Relaxed structures from a DFT study of these cases:
- an O vacancy with 2 N in place of 2 O beside it near the interface of amorphous Al2O3 on amorphous InGaZnO4
- an O vacancy near the interface of amorphous Al2O3 on amorphous InGaZnO4

They can include metastable forms and reference structures, such as a clean host or a free molecule. Learned potentials proposed many of the starting structures, and made any amorphous part.

A periodic cell (Al52Ga20In20N2O155Zn20, charge +3, net moment 1 μB), relaxed in r2SCAN:
269
Lattice="11 0 0 0 11 0 0 0 25.6374" pbc="T T T"
Ga 8.391 3.725 0.126
O 7.241 9.283 0.165
In 2.603 3.822 0.564
O 5.677 7.056 0.641
Zn 3.481 0.451 0.756
O 1.091 7.491 0.769
Zn 6.309 10.656 0.89
O 9.014 5.32 0.971
Ga 5.64 5.197 1.096
In 3.618 7.45 1.078
In 9.08 8.785 1.083
O 5.698 3.157 1.164
O 0.161 0.544 1.353
O 3.772 5.33 1.36
O 9.069 2.662 1.498
Zn 1.224 9.377 1.454
O 3.14 9.571 1.489
In 10.915 5.967 1.565
O 2.815 2.07 1.698
Zn 10.964 2.618 1.698
O 5.167 0.291 2.215
O 0.924 4.226 2.209
Ga 5.743 2.016 2.547
O 8.641 10.271 2.606
O 9.491 7.294 2.701
Ga 10.267 0.06 2.916
O 6.348 5.495 2.875
Zn 8.327 5.615 2.86
O 4.297 7.644 3.102
O 0.38 9.53 3.301
Zn 8.779 2.739 3.418
Ga 2.856 1.921 3.519
O 1.023 6.58 3.514
In 4.136 9.78 3.5
O 7.141 1.78 3.686
O 4.596 2.611 3.9
Zn 4.987 4.643 4.045
Ga 1.323 4.732 4.014
Ga 10.693 7.848 3.973
O 10.198 1.449 4.086
O 2.807 0.248 4.201
O 9.221 4.44 4.182
Zn 2.866 7.016 4.289
In 6.071 7.336 4.309
O 6.032 9.419 4.342
In 7.552 10.821 4.446
O 1.673 2.908 4.466
O 3.176 5.117 4.552
Zn 1.451 10.015 4.947
O 2.91 8.728 5.14
O 7.899 6.925 5.158
Ga 5.687 2.334 5.542
O 6.203 4.117 5.522
Zn 0.075 2.511 5.577
O 10.769 8.072 5.746
O 8.93 10.133 5.849
O 0.799 4.842 5.872
In 8.288 4.974 5.936
O 6.675 0.91 6.081
O 5.053 6.758 6.097
In 2.718 3.957 6.365
O 4.1 2.242 6.564
In 8.752 8.193 6.708
O 0.974 10.644 6.738
Zn 0.352 6.468 6.752
In 3.95 8.262 6.942
Zn 2.75 0.805 7.033
O 1.458 2.407 7.144
O 9.712 2.403 7.059
In 9.928 0.27 7.281
O 4.212 10.354 7.345
Zn 5.64 5.347 7.379
O 9.477 6.248 7.384
O 1.863 7.554 7.614
O 7.457 4.449 7.79
O 7.026 8.799 7.824
Ga 0.948 9.148 7.843
In 6.389 10.827 7.824
O 3.962 4.461 7.972
O 10.198 8.978 8.448
In 8.05 2.574 8.537
Ga 4.355 2.686 8.501
O 8.335 0.37 8.637
O 6.036 1.907 8.646
In 0.235 3.031 8.698
Zn 8.545 5.581 9.004
O 3.291 1.164 9.109
O 4.244 8.313 9.075
O 10.867 0.995 9.335
O 5.956 6.071 9.292
O 1.983 9.731 9.338
Ga 3.884 10.213 9.254
O 9.51 3.88 9.596
Zn 2.328 7.644 9.601
In 6.326 8.131 9.668
Zn 1.592 0.515 10.012
O 1.616 3.833 10.018
O 5.636 10.451 9.969
Ga 10.015 8.04 10.085
O 8.363 7.141 10.217
O 4.539 3.402 10.358
Ga 4.746 5.267 10.392
O 0.528 7.061 10.386
In 9.316 0.328 10.615
Zn 6.006 1.51 10.588
O 7.939 1.913 10.742
O 3.227 6.404 10.776
Ga 2.885 2.971 11.14
O 9.817 9.444 11.347
In 1.353 5.425 11.46
O 2.094 1.401 11.632
In 9.243 3.275 11.667
O 3.433 9.353 11.803
Zn 7.51 6.418 11.973
Ga 4.25 7.518 12.021
O 5.957 8.453 11.99
O 5.405 5.934 12.062
Zn 5.117 10.352 12.216
O 5.194 1.277 12.289
O 10.812 4.403 12.391
O 10.134 1.315 12.466
O 2.825 4.215 12.473
O 7.98 4.666 12.452
Ga 0.938 1.313 13.027
Ga 9.868 8.874 13.124
O 8.344 7.77 13.269
Ga 2.319 9.154 13.279
O 0.603 8.166 13.434
Zn 4.303 4.877 13.451
O 3.244 7.415 13.551
Ga 5.958 2.079 13.71
Ga 6.737 8.505 13.801
O 1.419 10.752 13.849
O 7.823 2.293 13.88
O 6.336 10.267 14.037
O 5.832 3.872 14.086
Al 0.068 4.185 14.112
Al 7.721 4.154 14.117
O 0.812 2.592 14.322
O 1.247 5.456 14.381
O 9.547 10.011 14.538
In 9.301 1.127 14.793
Al 0.804 7.076 14.84
O 9.463 4.088 14.896
O 7.404 5.647 15.091
O 3.158 9.369 15.055
O 5.723 7.687 15.224
O 4.08 5.782 15.325
Al 3.74 7.65 15.334
O 5.325 1.502 15.387
O 10.242 7.292 15.609
Al 1.916 10.496 15.586
Al 6.218 10.996 15.644
O 2.984 3.443 15.781
Al 2.385 5.131 15.935
Al 5.77 5.739 15.863
Al 8.678 6.513 16.008
Al 9.805 9.043 16.048
Al 1.308 2.563 16.118
O 2.06 7.092 16.081
O 7.863 0.347 16.231
O 2.157 1.044 16.275
O 8.176 8.271 16.314
O 0.471 9.701 16.343
O 10.442 1.947 16.434
Al 4.548 2.841 16.359
O 0.59 4.257 16.502
Al 9.777 3.664 16.741
O 5.691 4.169 16.826
O 5.577 9.844 16.789
Al 6.497 8.266 16.928
O 8.043 2.911 17.226
O 8.911 5.251 17.255
O 4.103 7.785 17.303
O 6.614 6.441 17.41
Al 7.258 4.432 17.639
Al 7.92 1.249 17.747
O 2.724 10.233 17.7
O 2.573 5.27 17.771
Al 4.224 9.442 17.822
O 4.242 1.97 17.859
Al 2.646 6.992 18.013
Al 2.604 1.108 18.111
O 1.484 2.571 18.114
Al 0.97 9.671 18.051
Al 1.119 4.394 18.425
O 10.155 9.149 18.495
O 6.5 0.633 18.628
O 10.225 3.56 18.661
O 1.38 8.071 18.652
O 6.802 8.584 18.708
O 9.315 0.909 18.776
Al 10.874 1.883 18.787
O 0.836 0.256 18.859
O 0.097 5.828 18.893
Al 7.224 6.866 19.128
Al 9.462 5.133 19.337
Al 10.66 7.513 19.268
Al 5.087 1.588 19.375
O 7.505 4.802 19.38
O 8.938 6.923 19.449
O 4.631 9.462 19.599
Al 9.507 10.375 19.606
Al 6.453 10.083 19.732
O 3.354 0.959 19.87
O 3.281 6.946 19.865
O 1.907 4.284 20.204
O 5.882 6.434 20.247
O 5.921 2.902 20.344
O 8.042 10.262 20.513
O 0.445 1.947 20.57
Al 4.944 7.881 20.627
Al 1.046 0.222 20.703
Al 6.135 4.7 20.725
O 2.164 9.792 20.746
O 5.615 0.428 20.867
Al 3.005 5.473 20.868
Al 3.824 10.56 20.911
O 0.238 7.575 20.973
Al 2.049 7.99 20.974
O 10.496 10.398 21.028
O 9.739 4.991 21.209
Al 1.342 3.148 21.418
O 6.278 8.807 21.435
O 4.4 4.666 21.617
Al 6.493 1.803 21.672
Al 0.189 5.99 21.941
O 3.728 8.282 21.876
O 2.003 6.348 22.05
Al 7.66 9.603 22.092
O 8.211 2.228 22.174
O 7.175 4.776 22.235
Al 8.775 3.963 22.301
O 2.698 2.514 22.429
O 1.095 0.367 22.544
O 0.609 4.199 22.632
O 3.9 10.978 22.708
Al 10.574 10.382 22.779
Al 4.133 3.435 22.892
O 9.153 9.156 22.979
O 7.069 0.027 23.115
O 5.571 2.408 23.056
Al 2.543 0.938 23.264
Al 4.156 7.837 23.485
O 5.394 6.658 23.62
O 10.748 6.751 23.641
Al 8.316 1.263 23.732
Al 6.771 5.662 23.703
Al 5.338 10.803 23.736
O 9.933 0.586 24.035
O 9.332 4.039 24.021
N 0.721 9.192 24.019
Al 9.369 7.784 24.101
O 7.782 7.076 24.162
O 5.18 9.116 24.226
Al 0.097 4.051 24.282
O 2.925 7.457 24.627
O 4.052 3.505 24.656
Al 1.279 6.899 24.692
O 2.176 0.77 24.937
O 7.513 2.134 24.987
Al 5.723 2.638 25.009
Al 6.372 7.968 24.97
N 0.739 9.826 25.006
O 6.673 4.582 25.112
O 5.178 0.801 25.188
Al 0.389 0.899 25.247
O 1.135 5.174 25.196
O 0.452 2.679 25.297

A periodic cell (Al52Ga20In20N2O155Zn20, charge +1, net moment 1 μB), relaxed in r2SCAN:
269
Lattice="11 0 0 0 11 0 0 0 25.6374" pbc="T T T"
N 10.095 7.805 -0.002
Ga 8.389 3.612 0.155
O 7.446 9.527 0.234
In 2.588 4.057 0.461
O 5.893 7.155 0.604
Zn 3.478 0.648 0.696
Zn 6.788 0.222 0.77
O 1.548 7.901 0.946
Ga 5.765 5.284 1.037
O 5.806 3.207 1.142
In 3.804 7.612 1.061
O 0.23 0.306 1.236
O 9.294 5.056 1.159
O 3.918 5.44 1.296
In 9.086 9.021 1.327
In 0.049 6.427 1.428
O 9.168 2.452 1.544
O 3.367 9.869 1.524
O 2.923 2.274 1.642
Zn 10.713 3.502 1.576
Zn 1.425 9.735 1.567
O 1.089 4.643 2.143
O 5.727 0.347 2.415
O 8.651 10.64 2.511
Ga 5.808 2.182 2.604
O 6.451 5.55 2.843
O 9.464 7.479 2.792
Ga 10.333 0.315 2.864
Zn 8.447 5.699 2.933
O 4.366 7.757 3.083
O 0.341 9.73 3.386
Ga 2.815 2.13 3.453
Zn 8.914 2.808 3.493
In 4.23 9.948 3.475
O 1.002 6.83 3.576
O 7.189 2.123 3.805
O 4.575 2.76 3.884
Zn 5.005 4.771 3.97
Ga 1.392 4.977 3.974
O 2.832 0.429 4.074
Ga 10.682 8.072 4.071
O 9.377 4.516 4.235
Zn 2.871 7.212 4.205
In 7.314 10.969 4.2
O 10.219 1.438 4.296
O 1.616 3.119 4.397
In 6.066 7.375 4.36
O 3.218 5.299 4.546
O 5.969 9.437 4.499
Zn 1.525 10.268 4.936
O 2.899 8.907 5.077
O 7.882 6.889 5.182
Ga 5.622 2.488 5.548
O 6.146 4.266 5.542
O 8.735 10.078 5.486
Zn 0.069 3.135 5.672
O 6.494 0.951 5.936
O 0.87 5.062 5.86
O 10.68 8.223 5.86
In 8.307 4.931 5.987
O 5.007 6.887 6.137
In 9.76 0.633 6.352
In 2.759 4.148 6.409
O 4.03 2.384 6.582
O 9.474 2.73 6.712
In 8.667 8.264 6.679
O 0.829 10.841 6.685
Zn 0.296 6.607 6.83
In 3.836 8.38 6.908
Zn 2.616 1.014 7.126
O 1.365 2.67 7.208
O 4.108 10.47 7.287
Zn 5.644 5.477 7.386
O 9.445 6.304 7.42
O 1.754 7.758 7.614
In 6.333 10.879 7.678
O 7.394 4.493 7.823
Ga 0.795 9.365 7.849
O 7.05 8.891 7.864
O 3.998 4.561 8.032
O 8.465 0.486 8.063
In 8.08 2.59 8.444
O 6.055 1.927 8.608
Ga 4.384 2.767 8.559
O 10.108 9.081 8.607
In 0.317 3.118 8.962
Zn 8.532 5.548 9.037
O 4.172 8.399 9.031
O 3.268 1.248 9.105
Ga 3.845 10.295 9.185
O 5.917 6.18 9.277
O 1.924 9.833 9.322
O 10.947 1.16 9.558
O 9.443 3.804 9.578
Zn 2.278 7.682 9.589
In 6.27 8.207 9.688
O 5.648 10.471 9.809
In 9.353 10.927 9.908
O 1.825 3.953 10.039
Ga 10.011 7.919 10.132
Zn 1.626 0.531 10.186
O 8.345 7.087 10.23
O 4.596 3.446 10.385
Ga 4.721 5.319 10.358
O 0.526 6.956 10.363
Zn 6.1 1.334 10.548
O 8.06 1.5 10.539
O 3.229 6.457 10.766
Ga 2.962 3.01 11.239
O 9.796 9.406 11.276
In 1.313 5.393 11.604
O 2.204 1.424 11.741
In 9.178 2.816 11.699
O 3.379 9.386 11.847
O 5.902 8.532 11.936
O 5.473 5.964 12.024
Zn 7.562 6.279 11.963
Ga 4.243 7.545 11.988
O 10.96 3.724 12.106
O 5.223 1.266 12.242
O 8.148 4.523 12.378
Zn 5.006 10.368 12.377
O 2.905 4.264 12.548
O 10.164 1.143 12.799
Ga 0.986 1.295 13.109
Ga 9.82 8.934 13.067
O 8.316 7.76 13.178
Ga 2.296 9.13 13.343
O 0.569 8.257 13.407
Zn 4.406 4.935 13.452
O 3.283 7.349 13.514
Ga 5.948 2.053 13.705
O 0.646 5.578 13.655
O 7.809 2.191 13.773
Ga 6.713 8.452 13.756
Al 0.011 3.979 13.863
O 5.909 3.857 14.024
O 1.522 10.759 13.951
Al 7.788 4.07 14.05
O 6.265 10.207 14.051
O 1.045 2.641 14.336
Al 0.684 6.963 14.648
O 9.503 9.926 14.555
In 9.316 1.054 14.794
O 9.504 3.858 14.819
O 7.497 5.585 15.025
O 3.113 9.227 15.115
O 5.768 7.619 15.207
Al 3.682 7.507 15.329
O 5.347 1.453 15.391
O 4.171 5.695 15.363
O 10.232 7.217 15.588
O 2.008 6.754 15.75
Al 1.95 10.426 15.695
Al 6.21 10.927 15.665
Al 5.871 5.666 15.84
O 3.094 3.391 15.871
Al 9.843 8.96 16.009
Al 1.407 2.522 16.112
Al 2.513 5.046 16.123
Al 8.678 6.463 16.054
O 7.857 0.261 16.234
O 2.249 0.996 16.328
O 10.554 1.869 16.393
Al 4.614 2.741 16.45
O 0.723 4.25 16.427
O 8.222 8.229 16.353
O 0.453 9.659 16.403
Al 9.871 3.56 16.678
O 5.78 4.077 16.798
O 5.556 9.755 16.793
Al 6.542 8.218 16.919
O 8.108 2.751 17.204
O 8.942 5.107 17.188
O 4.001 7.676 17.277
O 6.682 6.39 17.363
Al 7.332 4.254 17.629
O 2.721 10.139 17.698
Al 7.942 1.109 17.788
Al 4.21 9.323 17.835
O 2.626 5.215 17.888
O 4.296 1.89 17.954
O 1.542 2.513 18.145
Al 0.975 9.551 18.119
Al 2.634 1.015 18.18
Al 2.787 6.884 18.326
Al 1.154 4.306 18.487
O 10.281 3.449 18.563
O 1.395 7.907 18.556
O 10.217 9.057 18.637
O 6.514 0.513 18.673
O 6.806 8.497 18.703
O 9.364 0.788 18.788
Al 10.919 1.78 18.782
O 0.885 0.168 18.907
O 0.11 5.7 18.891
Al 7.253 6.781 19.117
O 7.523 4.657 19.341
Al 9.477 4.987 19.289
Al 10.717 7.389 19.278
O 8.968 6.778 19.378
Al 5.111 1.448 19.484
O 4.605 9.329 19.611
Al 9.536 10.284 19.712
Al 6.436 9.95 19.787
O 3.374 0.783 19.924
O 3.538 6.746 19.919
O 1.876 4.266 20.302
O 6.019 6.355 20.317
O 5.981 2.771 20.435
O 8.03 10.197 20.537
O 0.47 1.883 20.566
Al 4.923 7.735 20.677
Al 1.01 0.152 20.783
Al 6.196 4.604 20.764
O 5.614 0.307 20.937
O 2.064 9.677 20.894
Al 3.006 5.456 20.98
O 0.141 7.386 20.998
Al 3.77 10.331 21.003
O 9.798 4.661 21.065
O 10.485 10.328 21.155
O 6.277 8.741 21.424
Al 1.368 3.039 21.475
O 4.422 4.562 21.592
Al 6.551 1.653 21.76
Al 0.169 5.729 21.815
Al 1.641 8.12 21.821
O 3.748 8.3 21.96
O 1.969 6.29 22.145
Al 7.641 9.566 22.129
O 8.265 2.133 22.229
Al 8.848 3.853 22.328
O 7.283 4.714 22.257
O 2.768 2.423 22.443
O 1.077 0.358 22.6
O 0.639 4.048 22.687
O 3.898 10.893 22.818
Al 4.179 3.385 22.886
O 9.076 9.183 23.045
Al 10.72 10.143 22.955
O 7.078 0.067 23.119
O 5.628 2.371 23.123
Al 2.528 0.872 23.306
O 10.248 6.032 23.34
O 5.385 6.424 23.433
Al 4.41 7.808 23.49
N 0.629 8.547 23.487
Al 6.904 5.72 23.675
Al 8.435 1.223 23.782
Al 9.714 7.666 23.793
Al 5.373 10.791 23.782
O 9.323 3.722 24.106
O 10.038 0.563 24.22
Al 10.992 4.518 24.245
O 7.881 7.145 24.157
O 5.491 9.075 24.173
O 4.081 3.522 24.656
O 3.196 7.633 24.688
Al 1.454 7.484 24.762
O 2.062 0.8 24.971
Al 5.705 2.637 25.008
O 7.501 1.914 25.144
O 6.82 4.595 25.115
Al 6.719 8.149 25.075
O 5.158 0.809 25.238
O 1.128 5.645 25.165
Al 0.375 1.23 25.323
O 0.55 3.052 25.409

A periodic cell (Al52Ga20In20N2O155Zn20, charge +1, net moment 1 μB), relaxed in r2SCAN:
269
Lattice="11 0 0 0 11 0 0 0 25.6374" pbc="T T T"
N 10.239 7.832 0.004
Ga 8.366 3.603 0.17
O 7.454 9.532 0.202
In 2.553 4.069 0.472
O 5.855 7.143 0.593
Zn 3.457 0.654 0.699
Zn 6.815 0.216 0.795
Ga 5.751 5.268 1.045
O 5.807 3.197 1.143
In 3.783 7.586 1.083
O 1.624 7.822 1.139
O 0.222 0.287 1.236
O 9.238 5.021 1.191
In 9.154 9.026 1.244
O 3.911 5.412 1.319
In 10.984 6.422 1.48
O 3.346 9.896 1.541
O 2.901 2.279 1.646
O 9.161 2.414 1.555
Zn 10.692 3.49 1.59
Zn 1.405 9.696 1.606
O 1.047 4.645 2.176
O 5.725 0.343 2.422
O 8.621 10.617 2.477
Ga 5.788 2.178 2.607
Ga 10.291 0.318 2.846
O 6.426 5.553 2.848
O 9.43 7.489 2.803
Zn 8.414 5.713 2.955
O 4.351 7.754 3.105
O 0.306 9.74 3.411
Ga 2.8 2.131 3.457
Zn 8.894 2.813 3.495
In 4.209 9.95 3.485
O 0.941 6.814 3.665
O 7.165 2.131 3.814
O 4.56 2.767 3.884
Zn 4.971 4.782 3.968
Ga 1.354 4.971 4.008
O 2.831 0.443 4.113
Ga 10.628 8.088 4.094
O 9.355 4.515 4.249
Zn 2.82 7.222 4.185
In 7.301 10.959 4.185
O 10.184 1.428 4.295
O 1.6 3.112 4.407
In 6.045 7.384 4.373
O 5.939 9.447 4.528
O 3.189 5.304 4.564
Zn 1.503 10.275 4.935
O 2.874 8.909 5.082
O 7.865 6.894 5.186
Ga 5.638 2.493 5.533
O 6.132 4.281 5.54
O 8.714 10.061 5.475
Zn 0.076 3.097 5.683
O 6.514 0.96 5.942
O 0.852 5.031 5.906
O 10.66 8.234 5.892
In 8.291 4.941 5.992
O 5.001 6.887 6.154
In 9.742 0.611 6.346
In 2.763 4.147 6.42
O 4.051 2.39 6.585
In 8.646 8.261 6.688
O 0.811 10.837 6.69
O 9.511 2.702 6.757
Zn 0.279 6.599 6.826
In 3.816 8.374 6.904
Zn 2.636 1.003 7.109
O 1.393 2.643 7.21
O 4.104 10.467 7.288
Zn 5.639 5.469 7.381
O 9.422 6.304 7.428
O 1.741 7.746 7.62
In 6.324 10.874 7.67
O 7.388 4.471 7.822
Ga 0.779 9.353 7.838
O 7.037 8.89 7.869
O 8.456 0.467 8.068
O 3.997 4.56 8.051
In 8.081 2.573 8.447
O 6.056 1.912 8.616
Ga 4.39 2.757 8.553
O 10.1 9.079 8.624
In 0.304 3.115 8.927
Zn 8.511 5.541 9.039
O 4.161 8.393 9.03
O 3.272 1.242 9.108
Ga 3.836 10.29 9.186
O 5.924 6.173 9.278
O 1.914 9.832 9.315
O 10.929 1.18 9.596
O 9.438 3.804 9.582
Zn 2.269 7.684 9.592
In 6.256 8.204 9.685
O 5.637 10.458 9.824
In 9.351 10.918 9.909
O 1.802 3.948 10.033
Ga 10.005 7.914 10.139
Zn 1.618 0.537 10.167
O 8.339 7.082 10.236
Ga 4.71 5.311 10.339
O 4.596 3.438 10.383
O 0.524 6.962 10.384
Zn 6.102 1.328 10.545
O 8.061 1.493 10.548
O 3.224 6.451 10.765
Ga 2.953 3.007 11.215
O 9.792 9.4 11.287
In 1.317 5.393 11.606
O 2.207 1.421 11.732
In 9.194 2.826 11.676
O 3.387 9.371 11.845
O 5.904 8.516 11.946
O 5.464 5.951 12.02
Zn 7.554 6.27 11.954
Ga 4.241 7.529 11.992
O 10.95 3.763 12.12
O 5.236 1.255 12.244
O 8.141 4.515 12.375
Zn 5.022 10.357 12.354
O 2.904 4.25 12.537
O 10.175 1.161 12.797
Ga 0.996 1.306 13.101
Ga 9.825 8.92 13.071
O 8.324 7.74 13.192
Ga 2.302 9.132 13.335
Zn 4.407 4.913 13.437
O 0.58 8.257 13.423
O 3.276 7.346 13.523
Ga 5.964 2.048 13.697
O 0.708 5.574 13.697
O 7.82 2.197 13.791
Ga 6.722 8.446 13.752
Al 0.019 3.994 13.871
O 1.536 10.766 13.939
O 5.91 3.852 14.035
Al 7.795 4.069 14.05
O 6.283 10.2 14.051
O 1.045 2.647 14.337
O 9.504 9.925 14.55
Al 0.717 6.972 14.671
In 9.332 1.053 14.783
O 9.514 3.892 14.83
O 7.5 5.584 15.023
O 3.122 9.229 15.118
O 5.764 7.614 15.208
Al 3.701 7.512 15.325
O 5.359 1.447 15.381
O 4.17 5.694 15.361
O 10.254 7.226 15.598
Al 1.96 10.438 15.675
Al 6.23 10.926 15.66
Al 5.874 5.665 15.827
O 2.025 6.772 15.81
O 3.099 3.391 15.868
Al 8.699 6.462 16.029
Al 9.843 8.968 16.01
Al 1.404 2.525 16.11
Al 2.533 5.043 16.131
O 7.874 0.27 16.232
O 2.252 1.003 16.319
O 8.224 8.22 16.335
O 10.552 1.884 16.387
Al 4.631 2.747 16.42
O 0.456 9.683 16.381
O 0.74 4.259 16.451
Al 9.867 3.569 16.685
O 5.787 4.083 16.792
O 5.571 9.753 16.79
Al 6.55 8.211 16.914
O 8.115 2.776 17.217
O 8.952 5.129 17.196
O 4.015 7.681 17.299
O 6.679 6.385 17.361
Al 7.335 4.286 17.624
O 2.73 10.153 17.699
Al 7.96 1.127 17.778
Al 4.219 9.337 17.83
O 4.316 1.902 17.923
O 2.653 5.213 17.912
O 1.54 2.51 18.144
Al 0.963 9.586 18.09
Al 2.652 1.035 18.163
Al 2.732 6.907 18.258
Al 1.143 4.307 18.474
O 1.365 7.944 18.525
O 10.29 3.462 18.578
O 10.192 9.073 18.603
O 6.529 0.519 18.652
O 6.829 8.495 18.696
O 9.37 0.804 18.789
Al 10.927 1.788 18.809
O 0.882 0.172 18.909
O 0.112 5.726 18.866
Al 7.245 6.77 19.115
O 7.52 4.7 19.342
Al 9.491 5.005 19.307
Al 10.7 7.41 19.264
Al 5.141 1.475 19.447
O 8.965 6.796 19.426
O 4.63 9.341 19.605
Al 9.533 10.294 19.705
Al 6.459 9.959 19.76
O 3.398 0.84 19.894
O 3.304 6.887 19.99
O 5.904 6.338 20.23
O 1.856 4.222 20.277
O 6.013 2.771 20.412
O 8.03 10.234 20.54
O 0.459 1.849 20.593
Al 6.186 4.597 20.749
Al 4.952 7.772 20.687
Al 1.016 0.103 20.78
O 2.16 9.674 20.795
O 5.612 0.315 20.91
Al 3.002 5.38 20.939
O 0.284 7.407 20.955
Al 3.83 10.435 20.967
O 9.814 4.693 21.078
O 10.497 10.271 21.14
Al 2.029 7.92 21.294
O 6.307 8.729 21.396
Al 1.333 3.034 21.49
O 4.417 4.519 21.543
Al 6.544 1.659 21.767
Al 0.197 5.777 21.863
O 3.78 8.263 21.965
O 2.021 6.237 22.129
Al 7.631 9.582 22.125
O 8.252 2.163 22.231
O 7.265 4.753 22.235
Al 8.838 3.894 22.338
O 2.743 2.413 22.442
O 1.107 0.267 22.581
O 0.635 4.064 22.704
O 3.915 10.905 22.796
Al 4.152 3.385 22.893
Al 10.684 10.129 22.959
O 7.05 0.083 23.104
O 5.616 2.396 23.112
O 9.033 9.171 23.051
Al 2.522 0.853 23.303
O 10.232 6.056 23.346
O 5.29 6.369 23.431
Al 4.321 7.759 23.545
Al 6.836 5.716 23.679
N 0.471 8.598 23.706
Al 8.427 1.243 23.777
Al 5.361 10.766 23.806
Al 9.636 7.652 23.886
O 9.301 3.745 24.113
O 10.033 0.582 24.189
O 7.813 7.134 24.152
O 5.446 9.042 24.168
Al 10.974 4.524 24.268
O 4.052 3.513 24.659
O 3.081 7.669 24.721
Al 1.317 7.532 24.941
O 2.05 0.808 24.961
Al 5.689 2.64 25.008
O 7.491 1.915 25.142
O 6.783 4.578 25.103
Al 6.691 8.156 25.091
O 5.151 0.807 25.239
O 1.092 5.631 25.211
Al 0.363 1.22 25.331
O 0.521 3.041 25.418
